Relaxed structures from a DFT study of the (33-61) twin boundary in WC-type MoP

They can include metastable forms and reference structures, such as a clean host or a free molecule. Learned potentials proposed many of the starting structures, and made any amorphous part.

One form of the boundary (44 Mo and 44 P atoms), relaxed in r2SCAN:
88
Lattice="5.6036 0 0 -2.8018 9.68 0 0 0 23.9871" pbc="T T T"
Mo 2.466 4.196 0.178
P 4.338 2.616 0.454
Mo 2.468 1.062 0.726
P 1.537 9.171 1.005
Mo -0.338 7.601 1.222
P 1.517 6.047 1.505
Mo -0.348 4.469 1.765
P 1.503 2.884 2.024
Mo -0.355 1.338 2.34
P -1.28 9.448 2.574
Mo 2.51 7.857 2.849
P -1.264 6.282 3.104
Mo 2.462 4.739 3.297
P 4.31 3.219 3.636
Mo 2.492 1.57 3.846
Mo -0.173 8.102 4.202
P 1.63 9.676 4.316
P 1.712 6.494 4.906
Mo -0.364 5.008 4.986
P 1.468 3.42 5.073
Mo -0.509 1.963 5.501
P -1.282 7.836 6.165
Mo 0.367 9.631 6.467
P 1.418 1.508 6.7
Mo 3.147 3.187 6.9
P 1.083 4.757 7.037
Mo 3.062 6.274 7.35
P 1.258 7.845 7.697
Mo -2.452 9.413 7.941
P 4.111 1.342 8.184
Mo 0.349 2.864 8.472
P 4.045 4.495 8.679
Mo 0.302 6.023 9.018
P -1.553 7.571 9.231
Mo 0.343 9.159 9.521
P 1.283 1.043 9.782
Mo 3.143 2.629 10.018
P 1.272 4.19 10.315
Mo 3.129 5.759 10.569
P 1.266 7.33 10.859
Mo -2.461 8.894 11.109
P 4.065 0.775 11.368
Mo 0.333 2.344 11.643
P 4.069 3.913 11.885
Mo 0.336 5.484 12.171
P -1.536 7.064 12.447
Mo 0.334 8.618 12.72
P 1.265 0.509 12.998
Mo 3.14 2.079 13.215
P 1.285 3.633 13.499
Mo 3.15 5.211 13.758
P 1.299 6.796 14.018
Mo 3.157 8.342 14.334
P 4.081 0.233 14.567
Mo 0.292 1.823 14.843
P 4.065 3.398 15.097
Mo 0.34 4.941 15.291
P -1.508 6.461 15.629
Mo 0.31 8.11 15.84
Mo 2.975 1.578 16.196
P 1.172 0.004 16.309
P 1.09 3.186 16.899
Mo 3.166 4.672 16.98
P 1.333 6.26 17.066
Mo 3.311 7.717 17.494
P 4.084 1.844 18.159
Mo 2.434 0.049 18.46
P 1.384 8.172 18.693
Mo -0.345 6.493 18.893
P 1.719 4.923 19.031
Mo -0.26 3.406 19.343
P 1.543 1.835 19.69
Mo 5.254 0.267 19.935
P -1.309 8.338 20.178
Mo 2.453 6.816 20.466
P -1.243 5.185 20.672
Mo 2.5 3.657 21.012
P 4.355 2.109 21.224
Mo 2.459 0.521 21.515
P 1.518 8.637 21.776
Mo -0.341 7.051 22.011
P 1.53 5.49 22.309
Mo -0.327 3.921 22.562
P 1.536 2.35 22.853
Mo 5.263 0.786 23.102
P -1.264 8.905 23.361
Mo 2.468 7.336 23.637
P -1.267 5.767 23.879

One form of the boundary (46 Mo and 46 P atoms), relaxed in r2SCAN:
92
Lattice="5.6036 0 0 -2.8018 9.68 0 0 0 25.1941" pbc="T T T"
Mo 2.473 7.367 0.123
P -1.261 5.804 0.343
Mo 2.474 4.229 0.689
P 4.342 2.625 0.912
Mo 2.47 1.071 1.226
P 1.536 9.189 1.498
Mo -0.333 7.642 1.71
P 1.534 6.091 1.999
Mo -0.326 4.486 2.162
P 1.521 2.891 2.531
Mo -0.333 1.325 2.804
P -1.279 9.456 3.111
Mo 2.469 7.923 3.389
P -1.29 6.359 3.502
Mo 2.508 4.746 3.786
P 4.315 3.134 3.997
Mo 2.532 1.578 4.365
Mo -0.264 8.131 4.845
P 4.384 0.08 5.02
Mo -0.135 4.963 5.017
P 1.639 6.593 5.262
P 1.653 3.339 5.772
Mo -0.58 2.202 6.109
P 4.173 4.816 6.84
P -1.561 8.114 6.954
Mo 0.275 6.55 7.191
Mo 0.346 9.675 7.333
P 1.22 1.452 7.518
Mo 3.052 3.114 7.984
P 1.25 4.723 8.299
Mo 3.108 6.284 8.501
P 1.294 7.919 8.79
Mo -2.446 9.398 8.981
P 4.06 1.253 9.192
Mo 0.303 2.828 9.495
P 4.056 4.428 9.799
Mo 0.334 6.014 10.139
P -1.523 7.598 10.324
Mo 0.333 9.156 10.611
P 1.259 1.022 10.837
Mo 3.122 2.586 11.082
P 1.254 4.145 11.399
Mo 3.125 5.744 11.634
P 1.263 7.315 11.964
Mo -2.466 8.881 12.199
P 4.06 0.76 12.454
Mo 0.329 2.313 12.72
P 4.062 3.876 12.94
Mo 0.328 5.451 13.286
P -1.54 7.055 13.509
Mo 0.332 8.609 13.823
P 1.266 0.491 14.095
Mo 3.134 2.038 14.307
P 1.268 3.589 14.596
Mo 3.128 5.194 14.759
P 1.281 6.789 15.128
Mo 3.134 8.355 15.401
P 4.08 0.224 15.708
Mo 0.333 1.757 15.986
P 4.091 3.321 16.099
Mo 0.294 4.934 16.383
P -1.514 6.546 16.594
Mo 0.27 8.102 16.962
Mo 3.066 1.549 17.442
Mo 2.937 4.718 17.614
P -1.582 9.6 17.617
P 1.163 3.087 17.859
P 1.149 6.341 18.369
Mo 3.382 7.478 18.706
P -1.371 4.864 19.437
P 4.362 1.566 19.551
Mo 2.527 3.13 19.789
Mo 2.456 0.005 19.93
P 1.582 8.228 20.115
Mo -0.25 6.566 20.581
P 1.552 4.957 20.896
Mo -0.307 3.396 21.098
P 1.508 1.761 21.387
Mo 5.247 0.282 21.578
P -1.258 8.427 21.789
Mo 2.499 6.852 22.092
P -1.254 5.252 22.396
Mo 2.468 3.666 22.736
P 4.325 2.082 22.921
Mo 2.468 0.524 23.208
P 1.543 8.658 23.434
Mo -0.32 7.094 23.679
P 1.548 5.535 23.996
Mo -0.323 3.936 24.231
P 1.538 2.365 24.561
Mo 5.268 0.799 24.796
P -1.258 8.92 25.051

One form of the boundary (90 Mo and 90 P atoms), relaxed in r2SCAN:
180
Lattice="11.2072 0 0 2.8018 9.68 0 0 0 24.6442" pbc="T T T"
P 2.965 4.113 0.243
P 8.567 4.128 0.251
Mo 1.096 2.56 0.528
Mo 6.701 2.562 0.51
P 2.962 0.982 0.758
P 8.566 0.993 0.769
Mo 3.902 9.099 1.086
Mo 9.505 9.097 1.097
P 5.763 7.513 1.308
P 11.366 7.502 1.324
Mo 3.89 5.953 1.595
Mo 9.495 5.963 1.612
P 5.754 4.38 1.874
P 11.362 4.394 1.887
Mo 3.88 2.82 2.084
Mo 9.494 2.837 2.096
P 5.772 1.272 2.373
P 11.373 1.262 2.396
Mo 6.723 9.357 2.614
Mo 12.328 9.359 2.602
P 2.95 7.776 2.914
P 8.569 7.774 2.975
Mo 6.684 6.207 3.166
Mo 12.284 6.213 3.201
P 2.915 4.658 3.423
P 8.562 4.715 3.474
Mo 1.091 3.082 3.743
Mo 6.73 3.092 3.739
P 2.977 1.528 3.939
P 8.622 1.541 3.946
Mo 3.954 9.597 4.211
Mo 9.573 9.638 4.182
P 5.818 8.024 4.427
P 11.367 8.036 4.442
Mo 3.978 6.427 4.678
Mo 9.506 6.52 4.848
Mo 3.921 3.343 5.108
Mo 9.551 3.35 5.125
P 5.805 4.879 5.28
P 11.386 4.96 5.32
P 11.244 1.609 5.463
P 5.693 1.698 5.455
P 3.006 8.155 6.026
Mo 8.137 8.848 6.279
Mo 6.327 6.997 6.454
Mo 12.032 7.071 6.453
P 11.007 9.504 6.539
P 5.532 9.509 6.598
P 2.603 3.185 7.118
P 8.186 3.274 7.106
Mo 4.407 1.602 7.325
Mo 9.945 1.655 7.315
Mo 4.517 4.768 7.523
Mo 10.145 4.806 7.546
P 8.356 6.379 7.482
P 2.669 6.272 7.742
Mo 4.438 7.935 8.144
Mo 10.073 7.955 8.142
P 13.807 9.511 8.341
P 8.296 9.52 8.54
Mo 1.672 1.388 8.614
Mo 7.314 1.408 8.615
P 5.479 2.996 8.914
P 11.065 2.973 8.902
Mo 7.338 4.567 9.042
Mo 1.72 4.511 9.123
P 5.453 6.073 9.327
P 11.074 6.08 9.359
Mo 7.299 7.64 9.641
Mo 12.92 7.637 9.64
P 5.434 9.243 9.925
P 11.07 9.249 9.922
Mo 10.117 1.128 10.249
Mo 4.486 1.142 10.271
P 2.633 2.701 10.441
P 8.25 2.73 10.419
Mo 4.514 4.27 10.722
Mo 10.126 4.277 10.711
P 8.256 5.825 10.938
P 2.652 5.822 10.974
Mo 4.513 7.392 11.219
Mo 10.113 7.403 11.213
P 2.643 8.956 11.528
P 8.237 8.958 11.538
Mo 1.707 0.861 11.783
Mo 7.309 0.872 11.77
P 5.446 2.439 12.087
P 11.046 2.433 12.069
Mo 1.713 3.997 12.317
Mo 7.324 4.002 12.31
P 5.442 5.552 12.573
P 11.044 5.567 12.565
Mo 7.308 7.118 12.832
Mo 12.913 7.12 12.85
P 5.443 8.687 13.091
P 11.047 8.698 13.08
Mo 4.504 0.583 13.42
Mo 10.107 0.581 13.408
P 2.643 2.178 13.646
P 8.246 2.167 13.63
Mo 4.514 3.717 13.934
Mo 10.119 3.727 13.917
P 2.647 5.286 14.209
P 8.255 5.3 14.196
Mo 4.515 6.843 14.418
Mo 10.129 6.86 14.407
P 2.636 8.418 14.718
P 8.237 8.408 14.696
Mo 1.681 0.321 14.924
Mo 7.286 0.323 14.936
P 11.059 1.904 15.236
P 5.44 1.906 15.298
Mo 1.725 3.467 15.523
Mo 7.325 3.474 15.488
P 11.094 5.022 15.745
P 5.447 4.965 15.796
Mo 7.279 6.588 16.061
Mo 12.918 6.598 16.065
P 5.387 8.139 16.268
P 11.032 8.153 16.261
Mo 4.436 0.042 16.504
Mo 10.056 0.083 16.533
P 8.191 1.656 16.749
P 2.642 1.644 16.764
Mo 10.031 3.253 17
Mo 4.503 3.16 17.17
Mo 4.458 6.33 17.447
Mo 10.088 6.337 17.431
P 2.623 4.72 17.642
P 8.204 4.801 17.603
P 8.316 7.982 17.777
P 2.765 8.071 17.786
P 11.003 1.525 18.348
Mo 5.872 0.832 18.601
Mo 1.977 2.609 18.776
Mo 7.682 2.683 18.776
P 3.002 0.176 18.861
P 8.477 0.171 18.92
P 5.823 6.406 19.428
P 11.406 6.495 19.44
Mo 4.064 8.025 19.637
Mo 9.602 8.078 19.648
P 5.653 3.301 19.804
Mo 9.492 4.912 19.845
Mo 3.864 4.874 19.868
P 11.34 3.408 20.065
Mo 3.936 1.726 20.464
Mo 9.571 1.745 20.467
P 0.202 0.169 20.663
P 5.713 0.16 20.862
Mo 6.695 8.272 20.937
Mo 12.337 8.292 20.936
P 2.944 6.707 21.224
P 8.53 6.684 21.236
Mo 6.671 5.113 21.364
Mo 12.289 5.169 21.445
P 8.556 3.607 21.649
P 2.935 3.6 21.681
Mo 1.089 2.043 21.962
Mo 6.71 2.04 21.963
P 2.939 0.431 22.245
P 8.575 0.437 22.247
Mo 9.523 8.538 22.594
Mo 3.892 8.552 22.571
P 5.759 6.95 22.741
P 11.376 6.979 22.763
Mo 3.883 5.403 23.033
Mo 9.495 5.41 23.044
P 5.753 3.855 23.26
P 11.357 3.858 23.296
Mo 3.896 2.277 23.535
Mo 9.496 2.288 23.541
P 11.366 0.724 23.85
P 5.772 0.722 23.86
Mo 6.7 8.808 24.092
Mo 12.302 8.819 24.105
P 2.963 7.247 24.391
P 8.563 7.241 24.409
Mo 6.685 5.678 24.632
Mo 12.296 5.683 24.639

One form of the boundary (44 Mo and 44 P atoms), relaxed in r2SCAN:
88
Lattice="5.6036 0 0 -2.8018 9.68 0 0 0 24.1358" pbc="T T T"
Mo 2.35 5.69 0.084
P 4.225 4.105 0.363
Mo 2.358 2.557 0.651
P 4.224 1 0.947
Mo -0.462 9.109 1.184
P 1.399 7.541 1.385
Mo -0.433 5.953 1.64
P 1.411 4.364 1.935
Mo -0.445 2.821 2.273
P 1.407 1.278 2.521
Mo 2.361 9.351 2.806
Mo 2.335 6.216 3.143
P -1.369 7.735 3.05
P -1.309 4.7 3.524
Mo 2.48 3.076 3.802
Mo -0.456 9.622 4.256
P 4.302 1.545 4.388
P 1.162 7.861 4.383
P 1.74 4.873 5.159
Mo -0.435 3.655 5.445
Mo 3.325 7.765 5.377
P -0.819 6.014 6.01
P 1.366 0.07 6.526
Mo 0.38 8.104 6.572
Mo 3.252 1.654 6.727
P 1.355 3.14 6.999
Mo 3.202 4.787 7.368
P 1.424 6.363 7.733
Mo 3.229 7.974 8.012
P 1.377 9.568 8.182
Mo 0.449 1.394 8.441
P 4.159 2.942 8.621
Mo 0.429 4.494 8.96
P -1.432 6.086 9.227
Mo 0.448 7.663 9.546
P -1.402 9.269 9.807
Mo 3.253 1.137 10.032
P 1.382 2.689 10.287
Mo 3.249 4.253 10.543
P 1.379 5.817 10.83
Mo 3.246 7.399 11.128
P 1.375 8.966 11.391
Mo 0.449 0.845 11.648
P 4.192 2.413 11.885
Mo 0.452 3.99 12.152
P -1.423 5.575 12.431
Mo 0.444 7.123 12.719
P -1.423 8.68 13.015
Mo 3.264 0.571 13.252
P 1.403 2.139 13.452
Mo 3.235 3.727 13.707
P 1.39 5.316 14.003
Mo 3.247 6.859 14.341
P 1.395 8.402 14.589
Mo 0.441 0.329 14.874
P 4.171 1.945 15.118
Mo 0.467 3.464 15.211
P 4.11 4.98 15.592
Mo 0.322 6.604 15.87
Mo 3.257 0.058 16.324
P 1.64 1.819 16.451
P -1.501 8.135 16.456
P 1.062 4.807 17.227
Mo -0.523 1.915 17.445
Mo 3.236 6.025 17.513
P 3.62 3.666 18.078
Mo 2.422 1.576 18.64
P 1.436 9.61 18.594
Mo -0.45 8.026 18.795
P 1.446 6.54 19.067
Mo -0.4 4.893 19.436
P 1.377 3.317 19.8
Mo -0.427 1.706 20.08
P 1.425 0.112 20.25
Mo 2.353 8.286 20.509
P -1.358 6.738 20.688
Mo 2.373 5.186 21.028
P 4.234 3.594 21.295
Mo 2.354 2.017 21.614
P 4.204 0.411 21.875
Mo -0.452 8.543 22.1
P 1.42 6.991 22.355
Mo -0.447 5.427 22.611
P 1.423 3.863 22.898
Mo -0.444 2.281 23.196
P 1.426 0.714 23.459
Mo 2.353 8.835 23.716
P -1.39 7.267 23.953

One form of the boundary (46 Mo and 46 P atoms), relaxed in r2SCAN:
92
Lattice="5.6036 0 0 -2.8018 9.68 0 0 0 24.8552" pbc="T T T"
P -1.048 6.924 0.13
Mo 2.694 5.367 0.411
P -1.026 3.811 0.658
Mo 2.702 2.245 0.913
P 4.566 0.667 1.193
Mo -0.12 8.776 1.422
P 1.746 7.211 1.738
Mo -0.106 5.634 2.002
P 1.772 4.075 2.302
Mo -0.104 2.508 2.524
P 1.75 0.975 2.749
Mo 2.693 9.038 3.07
P -1.069 7.466 3.282
Mo 2.709 5.909 3.598
P -1.033 4.337 3.856
Mo 2.723 2.762 4.197
P 4.572 1.189 4.383
Mo -0.109 9.309 4.478
P 1.695 7.762 4.992
Mo -0.108 6.173 5.134
Mo -0.001 3.004 5.603
P 1.925 4.682 5.656
P 1.809 1.289 5.978
Mo 2.775 9.521 6.197
P -1.812 7.212 6.605
P -0.735 4.716 7.057
Mo 0.058 8.59 7.073
Mo 3.535 2.155 7.321
P 1.247 3.223 7.764
Mo 2.844 5.115 8.089
P 0.985 6.713 8.221
Mo 2.861 8.231 8.647
P 3.878 0.211 8.75
Mo 0.097 1.689 9.226
P 3.864 3.259 9.419
Mo 0.09 4.848 9.526
P -1.768 6.422 9.915
Mo 0.106 7.993 10.157
P -1.734 9.552 10.424
Mo 2.927 1.441 10.706
P 1.046 3.027 10.969
Mo 2.891 4.579 11.218
P 1.02 6.153 11.46
Mo 2.908 7.711 11.76
P 1.054 9.275 12.001
Mo 0.119 1.175 12.286
P 3.85 2.756 12.557
Mo 0.107 4.313 12.839
P 3.828 5.87 13.086
Mo 0.1 7.435 13.34
P -1.764 9.013 13.621
Mo 2.922 0.904 13.85
P 1.055 2.469 14.165
Mo 2.908 4.046 14.43
P 1.029 5.605 14.729
Mo 2.906 7.172 14.952
P 1.052 8.705 15.176
Mo 0.108 0.642 15.498
P 3.871 2.214 15.709
Mo 0.093 3.771 16.025
P 3.835 5.343 16.284
Mo 0.079 6.918 16.625
P -1.77 8.492 16.811
Mo 2.91 0.371 16.906
P 1.107 1.918 17.42
Mo 2.91 3.507 17.562
Mo 2.803 6.676 18.03
P 0.877 4.998 18.083
P 0.993 8.391 18.405
Mo 0.027 0.159 18.624
P 4.614 2.468 19.032
Mo 2.743 1.09 19.5
P 3.537 4.964 19.485
Mo -0.734 7.525 19.749
P 1.555 6.457 20.191
Mo -0.042 4.565 20.516
P 1.817 2.967 20.648
Mo -0.059 1.449 21.075
P -1.076 9.469 21.178
Mo 2.704 7.991 21.653
P -1.062 6.421 21.846
Mo 2.712 4.832 21.954
P 4.57 3.258 22.342
Mo 2.696 1.687 22.584
P 4.536 0.128 22.851
Mo -0.125 8.239 23.134
P 1.756 6.653 23.396
Mo -0.09 5.101 23.645
P 1.782 3.527 23.888
Mo -0.107 1.969 24.187
P 1.748 0.405 24.429
Mo 2.683 8.505 24.714

The cleaved cell (44 Mo and 44 P atoms, net moment 2.2 μB), relaxed in r2SCAN:
88
Lattice="5.6036 0 0 -2.8018 9.68 0 0 0 36.9871" pbc="T T F"
P -1.377 7.836 6.891
P 1.057 1.594 7.126
Mo 0.109 9.671 7.294
P 1.174 4.789 7.658
Mo 2.923 3.097 7.804
Mo 3.074 6.294 8.226
P 1.245 7.889 8.345
Mo -2.455 9.419 8.645
P 4.107 1.32 8.881
Mo 0.352 2.895 9.151
P 4.091 4.455 9.393
Mo 0.33 6.026 9.699
P -1.53 7.576 9.976
Mo 0.335 9.162 10.222
P 1.266 1.058 10.471
Mo 3.139 2.624 10.732
P 1.281 4.2 11.005
Mo 3.146 5.755 11.287
P 1.269 7.331 11.549
Mo -2.461 8.9 11.82
P 4.061 0.777 12.075
Mo 0.336 2.348 12.339
P 4.073 3.914 12.602
Mo 0.345 5.488 12.871
P -1.534 7.06 13.158
Mo 0.333 8.622 13.426
P 1.266 0.513 13.703
Mo 3.135 2.08 13.93
P 1.284 3.634 14.199
Mo 3.148 5.212 14.477
P 1.301 6.798 14.718
Mo 3.158 8.343 15.044
P 4.087 0.234 15.275
Mo 0.295 1.825 15.55
P 4.069 3.399 15.808
Mo 0.344 4.943 15.994
P -1.505 6.462 16.338
Mo 0.312 8.113 16.542
Mo 2.974 1.579 16.901
P 1.175 0.004 17.017
P 1.087 3.186 17.605
Mo 3.162 4.673 17.685
P 1.327 6.261 17.773
Mo 3.31 7.715 18.2
P 4.074 1.849 18.869
Mo 2.431 0.049 19.17
P 1.383 8.174 19.399
Mo -0.347 6.498 19.606
P 1.717 4.925 19.739
Mo -0.264 3.406 20.051
P 1.54 1.834 20.401
Mo 5.251 0.268 20.645
P -1.313 8.342 20.892
Mo 2.451 6.816 21.171
P -1.248 5.188 21.379
Mo 2.498 3.659 21.724
P 4.348 2.108 21.928
Mo 2.454 0.52 22.227
P 1.514 8.632 22.482
Mo -0.343 7.053 22.724
P 1.526 5.492 23.017
Mo -0.327 3.923 23.259
P 1.532 2.351 23.566
Mo 5.263 0.785 23.793
P -1.265 8.898 24.086
Mo 2.462 7.333 24.347
P -1.26 5.773 24.597
Mo 2.472 4.2 24.878
P 4.344 2.621 25.132
Mo 2.461 1.059 25.426
P 1.524 9.174 25.681
Mo -0.346 7.607 25.962
P 1.527 6.043 26.218
Mo -0.335 4.47 26.45
P 1.53 2.899 26.727
Mo -0.352 1.329 26.991
P -1.3 9.428 27.309
Mo 2.449 7.868 27.531
P -1.302 6.278 27.82
Mo 2.446 4.733 28.086
P 4.296 3.185 28.299
Mo 2.472 1.609 28.52
Mo -0.175 8.058 28.919
P 4.358 0.05 28.992
Mo -0.058 4.94 29.363
P 1.688 6.622 29.594
Mo -0.11 1.948 29.843
P 1.794 3.342 30.096

The cleaved cell (44 Mo and 44 P atoms, net moment 2.8 μB), relaxed in r2SCAN:
88
Lattice="5.6036 0 0 -2.8018 9.68 0 0 0 36.9871" pbc="T T F"
P 3.689 3.581 6.506
Mo 4.78 1.822 7.594
Mo -0.8 5.118 7.937
P -0.954 7.52 7.946
Mo 3.146 0.016 8.436
P 1.331 1.534 8.401
P 1.317 4.857 8.864
Mo 3.102 3.185 8.977
Mo 3.164 6.293 9.505
P 1.321 7.859 9.528
Mo -2.401 9.405 9.857
P 4.138 1.317 10.163
Mo 0.374 2.907 10.294
P 4.131 4.453 10.698
Mo 0.393 6.011 10.926
P -1.458 7.612 11.229
Mo 0.391 9.165 11.444
P 1.303 1.054 11.671
Mo 3.174 2.616 12.002
P 1.327 4.188 12.221
Mo 3.192 5.759 12.539
P 1.322 7.347 12.777
Mo -2.407 8.908 13.054
P 4.106 0.768 13.32
Mo 0.377 2.346 13.558
P 4.123 3.913 13.851
Mo 0.394 5.489 14.096
P -1.485 7.065 14.396
Mo 0.38 8.62 14.659
P 1.313 0.515 14.936
Mo 3.18 2.08 15.166
P 1.329 3.639 15.424
Mo 3.195 5.213 15.712
P 1.347 6.799 15.952
Mo -2.397 8.346 16.278
P 4.132 0.233 16.512
Mo 0.341 1.829 16.773
P 4.113 3.4 17.044
Mo 0.387 4.945 17.224
P -1.461 6.462 17.573
Mo 0.356 8.112 17.779
Mo 3.02 1.581 18.137
P 1.22 0.005 18.248
P 1.133 3.192 18.835
Mo 3.211 4.673 18.924
P 1.374 6.259 19.007
Mo 3.354 7.718 19.432
P 4.107 1.863 20.11
Mo 2.475 0.055 20.405
P 1.429 8.182 20.633
Mo -0.3 6.502 20.841
P 1.761 4.929 20.971
Mo -0.22 3.413 21.286
P 1.581 1.839 21.631
Mo 5.292 0.275 21.885
P -1.269 8.344 22.125
Mo 2.495 6.823 22.4
P -1.201 5.191 22.62
Mo 2.54 3.661 22.944
P 4.397 2.117 23.173
Mo 2.501 0.525 23.452
P 1.562 8.645 23.721
Mo -0.296 7.059 23.958
P 1.576 5.496 24.245
Mo -0.283 3.931 24.51
P 1.58 2.358 24.796
Mo 5.306 0.799 25.056
P -1.217 8.908 25.313
Mo 2.509 7.344 25.579
P -1.221 5.775 25.831
Mo 2.508 4.202 26.104
P 4.368 2.64 26.383
Mo 2.503 1.069 26.66
P 1.574 9.182 26.928
Mo -0.302 7.607 27.173
P 1.573 6.024 27.417
Mo -0.283 4.467 27.681
P 1.556 2.903 27.99
Mo -0.309 1.345 28.242
P -1.26 9.448 28.517
Mo 2.5 7.859 28.744
P -1.21 6.317 29.032
Mo 2.572 4.732 29.165
Mo 2.689 1.571 29.612
P 4.47 3.227 29.717
Mo -0.096 8.084 30.122
P 4.523 0.037 30.236
P 1.382 6.262 30.481
